Relaxed structures: Fddd RuGa2(001) on P-3m1 MgO2H2(0001)

3 cells of RuGa2(001) on 7 of MgO2H2(0001), with [010] along [5-4-10]; the film is strained by +1.2% and +1.1% in the plane and −0.5% along its normal. The learned potential PET-MAD placed the film on the substrate, for up to three pairs of terminations. DFT then relaxed up to 6 Å on each side of the interface, with the rest of the substrate held and the rest of the film rigid, and the same atoms of each slab alone.

The interface (66 Ga, 56 H, 28 Mg, 56 O and 33 Ru atoms), relaxed in r2SCAN+rVV10:
239
Lattice="-1.5599 8.1053 0 -6.2395 -5.4035 0 0 0 56" pbc="T T F"
H -6.228 -1.811 7.137
H -3.109 -1.811 7.137
H -4.668 0.891 7.137
H -1.549 0.891 7.137
H -6.228 3.593 7.137
H -3.109 3.593 7.137
H -1.549 6.295 7.137
O -6.234 -1.805 8.092
O -3.115 -1.805 8.092
O -4.675 0.896 8.092
O -1.555 0.896 8.092
O -6.234 3.598 8.092
O -3.115 3.598 8.092
O -1.555 6.3 8.092
Mg -4.675 -2.706 9.116
Mg -6.235 -0.004 9.116
Mg -3.115 -0.004 9.116
Mg -7.795 2.698 9.116
Mg -4.675 2.698 9.116
Mg -1.555 2.698 9.116
Mg -3.115 5.399 9.116
O -6.233 -3.607 10.162
O -4.673 -0.906 10.162
O -1.553 -0.906 10.162
O -6.233 1.796 10.162
O -3.113 1.796 10.162
O -4.673 4.498 10.162
O -1.553 4.498 10.162
H -6.237 -3.605 11.121
H -4.678 -0.904 11.121
H -1.558 -0.904 11.121
H -6.237 1.798 11.121
H -3.118 1.798 11.121
H -4.678 4.5 11.121
H -1.558 4.5 11.121
H -6.239 -1.801 11.742
H -3.12 -1.801 11.742
H -4.68 0.901 11.742
H -1.56 0.901 11.742
H -6.239 3.602 11.742
H -3.12 3.602 11.742
H -1.56 6.304 11.742
O -6.239 -1.801 12.707
O -3.12 -1.801 12.707
O -4.68 0.901 12.707
O -1.56 0.901 12.707
O -6.239 3.602 12.707
O -3.12 3.602 12.707
O -1.56 6.304 12.707
Mg -4.68 -2.702 13.745
Mg -6.239 0 13.745
Mg -3.12 0 13.745
Mg 0 0 13.745
Mg -4.68 2.702 13.745
Mg -1.56 2.702 13.745
Mg -3.12 5.404 13.745
O -6.239 -3.602 14.782
O -4.68 -0.901 14.782
O -1.56 -0.901 14.782
O -6.239 1.801 14.782
O -3.12 1.801 14.782
O -4.68 4.503 14.782
O -1.56 4.503 14.782
H -6.239 -3.602 15.747
H -4.68 -0.901 15.747
H -1.56 -0.901 15.747
H -6.239 1.801 15.747
H -3.12 1.801 15.747
H -4.68 4.503 15.747
H -1.56 4.503 15.747
H -6.239 -1.801 16.316
H -3.12 -1.801 16.316
H -4.68 0.901 16.316
H -1.56 0.901 16.316
H -6.239 3.602 16.316
H -3.12 3.602 16.316
H -1.56 6.304 16.316
O -6.239 -1.801 17.28
O -3.12 -1.801 17.28
O -4.68 0.901 17.28
O -1.56 0.901 17.28
O -6.239 3.602 17.28
O -3.12 3.602 17.28
O -1.56 6.304 17.28
Mg -4.68 -2.702 18.318
Mg -6.239 0 18.318
Mg -3.12 0 18.318
Mg 0 0 18.318
Mg -4.68 2.702 18.318
Mg -1.56 2.702 18.318
Mg -3.12 5.404 18.318
O -6.239 -3.602 19.356
O -4.68 -0.901 19.356
O -1.56 -0.901 19.356
O -6.239 1.801 19.356
O -3.12 1.801 19.356
O -4.68 4.503 19.356
O -1.56 4.503 19.356
H -6.256 -3.563 20.316
H -4.652 -0.871 20.316
H -1.549 -0.939 20.316
H -6.242 1.804 20.317
H -3.083 1.791 20.316
H -4.718 4.51 20.316
H -1.586 4.474 20.316
H -3.12 -1.804 20.903
H -6.2 -1.739 20.907
H -1.527 0.835 20.907
H -4.684 0.935 20.94
H -6.279 3.589 20.941
H -3.192 3.608 20.909
H -1.532 6.285 20.941
O -6.231 -1.791 21.866
O -3.121 -1.802 21.864
O -4.684 0.905 21.901
O -1.556 0.887 21.866
O -6.248 3.596 21.901
O -3.136 3.606 21.869
O -1.555 6.302 21.901
Mg -4.684 -2.699 22.913
Mg -3.116 0 22.915
Mg -1.563 2.701 22.864
Mg -3.123 5.399 22.922
Mg -6.238 -0.003 22.951
Mg -0.007 -0.003 22.955
Mg -4.681 2.705 22.95
O -6.256 -3.589 23.939
O -3.103 1.807 23.934
O -1.564 4.48 23.937
O -4.667 -0.908 23.953
O -1.576 -0.911 23.95
O -6.242 1.8 23.971
O -4.685 4.518 23.951
H -6.395 -3.51 24.886
H -1.639 -0.995 24.903
H -4.547 -0.945 24.904
H -6.231 1.803 24.934
H -3.011 1.871 24.887
H -1.513 4.382 24.89
H -4.773 4.598 24.903
Ga -5.204 -3.62 27.195
Ga -5.796 -0.892 27.195
Ga -1.078 0.048 27.188
Ga -3.691 0.856 27.186
Ga -4.168 3.574 27.196
Ga -2.148 5.428 27.196
Ru -3.164 -1.802 27.34
Ru -1.598 2.703 27.342
Ru -6.281 1.799 27.359
Ru -6.278 -4.501 29.425
Ga -4.221 -2.679 29.418
Ga -6.782 -1.825 29.42
Ga -2.095 -0.917 29.41
Ru -4.725 -0.004 29.425
Ga -7.341 0.909 29.421
Ga -2.669 1.815 29.41
Ga -5.223 2.691 29.421
Ru -3.162 4.502 29.426
Ru -5.501 -2.252 31.583
Ga -3.425 -0.427 31.567
Ga -6.014 0.423 31.57
Ga -1.338 1.325 31.566
Ru -3.941 2.249 31.581
Ga -6.55 3.177 31.571
Ga -1.869 4.079 31.57
Ga -4.456 4.925 31.569
Ru -2.383 6.755 31.582
Ga -6.546 -3.13 33.722
Ga -4.456 -1.377 33.723
Ru -7.062 -0.451 33.722
Ru -2.382 0.45 33.722
Ga -4.986 1.373 33.722
Ga -7.576 2.225 33.723
Ga -2.896 3.126 33.723
Ru -5.502 4.052 33.722
Ga -3.426 5.876 33.722
Ga -5.235 -3.627 35.878
Ru -3.161 -1.802 35.877
Ga -5.766 -0.878 35.878
Ga -1.087 0.023 35.878
Ga -3.675 0.876 35.878
Ru -6.281 1.8 35.877
Ru -1.601 2.701 35.877
Ga -4.206 3.625 35.878
Ga -2.116 5.379 35.878
Ru -6.282 -4.503 38.033
Ga -4.206 -2.679 38.033
Ga -6.796 -1.828 38.034
Ga -2.116 -0.927 38.034
Ru -4.722 -0.001 38.033
Ga -7.326 0.923 38.033
Ga -2.646 1.824 38.033
Ga -5.236 2.675 38.034
Ru -3.162 4.502 38.033
Ru -5.501 -2.252 40.188
Ga -3.426 -0.428 40.189
Ga -6.015 0.426 40.189
Ga -1.336 1.326 40.189
Ru -3.941 2.251 40.188
Ga -6.546 3.175 40.189
Ga -1.867 4.075 40.189
Ga -4.455 4.929 40.189
Ru -2.381 6.754 40.188
Ga -6.546 -3.13 42.344
Ga -4.456 -1.377 42.344
Ru -7.062 -0.451 42.344
Ru -2.382 0.45 42.344
Ga -4.986 1.373 42.344
Ga -7.576 2.225 42.344
Ga -2.896 3.126 42.344
Ru -5.502 4.052 42.344
Ga -3.426 5.876 42.344
Ga -5.228 -3.629 44.498
Ru -3.163 -1.802 44.464
Ga -5.774 -0.879 44.498
Ga -1.094 0.022 44.498
Ga -3.668 0.873 44.498
Ru -6.283 1.8 44.464
Ru -1.603 2.701 44.464
Ga -4.214 3.624 44.498
Ga -2.108 5.377 44.498
Ru -6.282 -4.505 46.59
Ru -4.722 -0.002 46.59
Ru -3.162 4.501 46.59
Ga -4.189 -2.679 46.669
Ga -6.819 -1.825 46.668
Ga -2.14 -0.925 46.668
Ga -7.308 0.924 46.669
Ga -2.629 1.824 46.669
Ga -5.26 2.678 46.668
Ru -5.504 -2.254 48.705
Ru -3.944 2.249 48.705
Ru -2.385 6.752 48.705
Ga -3.467 -0.441 48.917
Ga -5.984 0.429 48.915
Ga -1.304 1.33 48.915
Ga -6.587 3.162 48.917
Ga -1.907 4.062 48.917
Ga -4.424 4.932 48.915

The strained slab of Fddd RuGa2(001) alone (66 Ga and 33 Ru atoms), relaxed in r2SCAN+rVV10:
99
Lattice="-1.5599 8.1053 0 -6.2395 -5.4035 0 0 0 35.84" pbc="T T F"
Ga -5.246 -3.615 7.087
Ga -5.753 -0.897 7.089
Ga -1.079 0.004 7.089
Ga -3.684 0.892 7.088
Ga -4.197 3.612 7.089
Ga -2.123 5.395 7.089
Ru -3.163 -1.803 7.249
Ru -6.282 1.807 7.249
Ru -1.6 2.702 7.249
Ru -6.282 -4.503 9.326
Ga -4.227 -2.688 9.314
Ga -6.78 -1.815 9.319
Ga -2.102 -0.916 9.317
Ru -4.722 0.001 9.324
Ga -7.344 0.918 9.316
Ga -2.665 1.818 9.317
Ga -5.219 2.689 9.317
Ru -3.162 4.504 9.325
Ru -5.502 -2.25 11.482
Ga -3.43 -0.424 11.47
Ga -6.016 0.427 11.47
Ga -1.337 1.325 11.47
Ru -3.942 2.252 11.482
Ga -6.548 3.178 11.471
Ga -1.87 4.08 11.471
Ga -4.457 4.931 11.469
Ru -2.382 6.755 11.483
Ga -6.547 -3.128 13.623
Ga -4.457 -1.376 13.624
Ru -7.062 -0.449 13.624
Ru -2.382 0.452 13.624
Ga -4.987 1.375 13.623
Ga -7.577 2.227 13.624
Ga -2.897 3.127 13.624
Ru -5.502 4.054 13.624
Ga -3.427 5.878 13.623
Ga -5.236 -3.625 15.779
Ru -3.162 -1.8 15.779
Ga -5.767 -0.876 15.779
Ga -1.087 0.024 15.779
Ga -3.676 0.878 15.779
Ru -6.281 1.802 15.779
Ru -1.602 2.703 15.779
Ga -4.207 3.627 15.779
Ga -2.116 5.381 15.779
Ru -6.282 -4.502 17.934
Ga -4.207 -2.677 17.934
Ga -6.797 -1.826 17.935
Ga -2.117 -0.925 17.935
Ru -4.722 0.001 17.934
Ga -7.326 0.925 17.934
Ga -2.647 1.825 17.934
Ga -5.237 2.677 17.935
Ru -3.163 4.504 17.934
Ru -5.502 -2.25 20.089
Ga -3.427 -0.426 20.09
Ga -6.016 0.428 20.09
Ga -1.336 1.328 20.09
Ru -3.942 2.253 20.089
Ga -6.547 3.176 20.09
Ga -1.867 4.077 20.09
Ga -4.456 4.93 20.09
Ru -2.382 6.756 20.089
Ga -6.547 -3.128 22.245
Ga -4.457 -1.376 22.246
Ru -7.062 -0.449 22.245
Ru -2.382 0.452 22.245
Ga -4.987 1.375 22.245
Ga -7.577 2.227 22.246
Ga -2.897 3.127 22.246
Ru -5.502 4.054 22.245
Ga -3.427 5.878 22.245
Ga -5.228 -3.627 24.399
Ru -3.164 -1.8 24.366
Ga -5.774 -0.877 24.399
Ga -1.094 0.024 24.399
Ga -3.668 0.875 24.399
Ru -6.283 1.802 24.366
Ru -1.604 2.703 24.366
Ga -4.214 3.626 24.399
Ga -2.108 5.378 24.399
Ru -6.282 -4.503 26.491
Ru -4.722 0 26.491
Ru -3.162 4.503 26.491
Ga -4.189 -2.677 26.57
Ga -6.82 -1.824 26.569
Ga -2.14 -0.923 26.569
Ga -7.309 0.926 26.57
Ga -2.629 1.826 26.57
Ga -5.26 2.679 26.569
Ru -5.505 -2.252 28.606
Ru -3.945 2.251 28.606
Ru -2.385 6.754 28.606
Ga -3.467 -0.439 28.818
Ga -5.984 0.431 28.816
Ga -1.304 1.332 28.816
Ga -6.587 3.164 28.818
Ga -1.907 4.064 28.818
Ga -4.424 4.934 28.816
